Relaxed structures: Fm-3m KI(100) on Pnma SrGd2O4(001)

3 cells of KI(100) on 2 of SrGd2O4(001), with [001] along [010]; the film is strained by −1.6% and −4.4% in the plane and +0.5% along its normal. The learned potential PET-MAD placed the film on the substrate, for up to three pairs of terminations. DFT then relaxed up to 6 Å on each side of the interface, with the rest of the substrate held and the rest of the film rigid, and the same atoms of each slab alone.

The interface (32 Gd, 18 I, 18 K, 64 O and 16 Sr atoms), relaxed in r2SCAN+rVV10:
148
Lattice="-6.9009 0 0 -3.4505 -10.0542 0 0 0 56" pbc="T T F"
O -6.037 -4.756 6.541
O -2.586 -4.756 6.541
O -7.763 -7.879 7.169
O -4.312 -7.879 7.169
Sr -6.038 -2.558 7.3
Sr -2.587 -2.558 7.3
Gd -7.763 -5.678 7.466
Gd -4.312 -5.678 7.466
Gd -9.488 -9.071 7.666
Gd -6.038 -9.071 7.666
O -4.313 -0.697 7.762
O -0.863 -0.697 7.762
O -7.763 -3.575 8.783
O -4.313 -3.575 8.783
O -6.039 -6.241 9.15
O -2.589 -6.241 9.15
O -9.489 -9.345 9.801
O -6.038 -9.345 9.801
Gd -6.038 -4.276 10.231
Gd -2.588 -4.276 10.231
Gd -4.313 -0.832 10.187
Gd -0.862 -0.832 10.187
Sr -7.764 -7.463 10.567
Sr -4.314 -7.463 10.567
O -6.038 -2.099 10.994
O -2.588 -2.099 10.994
O -7.763 -4.92 11.432
O -4.313 -4.92 11.432
O -7.763 -9.947 12.229
O -4.313 -9.947 12.229
O -6.038 -7.181 12.675
O -2.588 -7.181 12.675
Sr -4.313 -2.513 13.036
Sr -0.863 -2.513 13.036
Gd -9.489 -9.307 13.478
Gd -6.038 -9.307 13.478
Gd -7.763 -5.859 13.499
Gd -4.313 -5.859 13.499
O -6.038 -4.299 13.875
O -2.588 -4.299 13.875
O -6.038 -1.311 14.609
O -2.588 -1.311 14.609
O -7.763 -8.743 15.042
O -4.313 -8.743 15.042
O -7.763 -5.755 15.777
O -4.313 -5.755 15.777
Gd -6.038 -4.195 16.152
Gd -2.588 -4.195 16.152
Gd -4.313 -0.748 16.174
Gd -0.863 -0.748 16.174
Sr -6.038 -7.541 16.616
Sr -2.588 -7.541 16.616
O -7.763 -2.873 16.977
O -4.313 -2.873 16.977
O -6.038 -0.107 17.422
O -2.588 -0.107 17.422
O -6.038 -5.135 18.219
O -2.588 -5.135 18.219
O -7.763 -7.9 18.665
O -4.313 -7.9 18.665
Sr -6.038 -2.514 19.026
Sr -2.588 -2.514 19.026
Gd -9.489 -9.222 19.49
Gd -6.038 -9.222 19.49
Gd -7.763 -5.775 19.468
Gd -4.313 -5.775 19.468
O -4.313 -0.728 19.865
O -0.863 -0.728 19.865
O -7.763 -3.716 20.6
O -4.313 -3.716 20.6
O -6.038 -6.338 21.032
O -2.588 -6.338 21.032
O -9.489 -9.326 21.767
O -6.038 -9.326 21.767
Gd -4.313 -0.832 22.142
Gd -0.863 -0.832 22.142
Gd -6.038 -4.28 22.164
Gd -2.588 -4.28 22.164
Sr -7.763 -7.54 22.606
Sr -4.313 -7.54 22.606
O -6.038 -2.154 22.967
O -2.588 -2.154 22.967
O -7.763 -4.92 23.413
O -4.313 -4.92 23.413
O -7.76 -9.898 24.156
O -4.315 -9.898 24.156
O -2.585 -7.127 24.62
O -6.04 -7.135 24.659
Sr -7.75 -2.483 25.038
Sr -4.323 -2.483 25.024
Gd -9.489 -9.29 25.402
Gd -6.036 -9.303 25.392
Gd -7.772 -5.871 25.492
Gd -4.304 -5.874 25.487
O -6.04 -4.314 25.91
O -2.584 -4.266 25.852
O -2.592 -1.262 26.51
O -6.029 -1.235 26.488
O -7.776 -8.613 26.908
O -4.302 -8.626 26.909
O -4.246 -5.756 27.845
O -7.825 -5.754 27.896
Gd -2.592 -4.047 28.024
Gd -6.032 -4.126 28.113
Gd -4.29 -0.676 28.134
Gd -0.881 -0.689 28.154
Sr -6.04 -7.545 28.357
Sr -9.49 -7.648 28.504
O -7.735 -2.864 28.607
O -4.339 -2.845 28.662
O -9.488 -9.963 29.183
O -6.033 -9.728 29.194
I -5.673 -5.498 31.243
K -5.752 -1.804 31.243
K -5.712 -8.975 31.789
I -2.304 -2.128 32.031
I -9.139 -8.459 32.054
K -2.158 -5.277 32.247
I -5.716 -1.994 35.288
I -5.698 -8.639 35.392
K -5.682 -5.31 35.405
K -9.149 -8.709 35.48
K -2.264 -1.945 35.451
I -2.235 -5.327 35.582
I -9.151 -8.665 38.964
K -5.701 -8.665 38.964
I -5.701 -5.314 38.964
K -2.25 -5.314 38.964
K -5.701 -1.963 38.964
I -2.25 -1.963 38.964
K -9.151 -8.665 42.49
I -5.701 -8.665 42.49
K -5.701 -5.314 42.49
I -2.25 -5.314 42.49
I -5.701 -1.963 42.49
K -2.25 -1.963 42.49
I -9.143 -8.657 45.989
K -5.693 -8.66 46.017
I -5.693 -5.306 45.989
K -2.242 -5.309 46.017
K -5.693 -1.958 46.017
I -2.242 -1.954 45.989
K -9.148 -8.659 49.483
I -5.698 -8.657 49.543
K -5.697 -5.308 49.483
I -2.248 -5.305 49.543
I -5.698 -1.954 49.543
K -2.247 -1.956 49.483

The strained slab of Fm-3m KI(100) alone (18 I and 18 K atoms), relaxed in r2SCAN+rVV10:
36
Lattice="-6.9009 0 0 -3.4505 -10.0542 0 0 0 30.72" pbc="T T F"
I -9.148 -8.649 6.545
I -5.697 -5.297 6.545
I -2.247 -1.946 6.545
K -5.697 -8.651 6.611
K -2.246 -5.3 6.611
K -5.697 -1.948 6.611
K -9.148 -8.656 10.07
I -5.697 -8.655 10.101
K -5.697 -5.305 10.07
I -2.247 -5.303 10.101
I -5.697 -1.952 10.101
K -2.247 -1.953 10.07
I -9.151 -8.659 13.596
K -5.7 -8.659 13.596
I -5.7 -5.307 13.596
K -2.25 -5.307 13.596
K -5.7 -1.956 13.596
I -2.25 -1.956 13.596
K -9.151 -8.659 17.122
I -5.7 -8.659 17.122
K -5.7 -5.307 17.122
I -2.25 -5.307 17.122
I -5.7 -1.956 17.122
K -2.25 -1.956 17.122
I -9.143 -8.65 20.621
K -5.692 -8.654 20.65
I -5.692 -5.299 20.621
K -2.242 -5.302 20.65
K -5.692 -1.951 20.65
I -2.242 -1.948 20.621
K -9.147 -8.653 24.115
K -5.697 -5.301 24.115
K -2.246 -1.95 24.115
I -5.698 -8.65 24.175
I -2.247 -5.299 24.175
I -5.698 -1.947 24.175
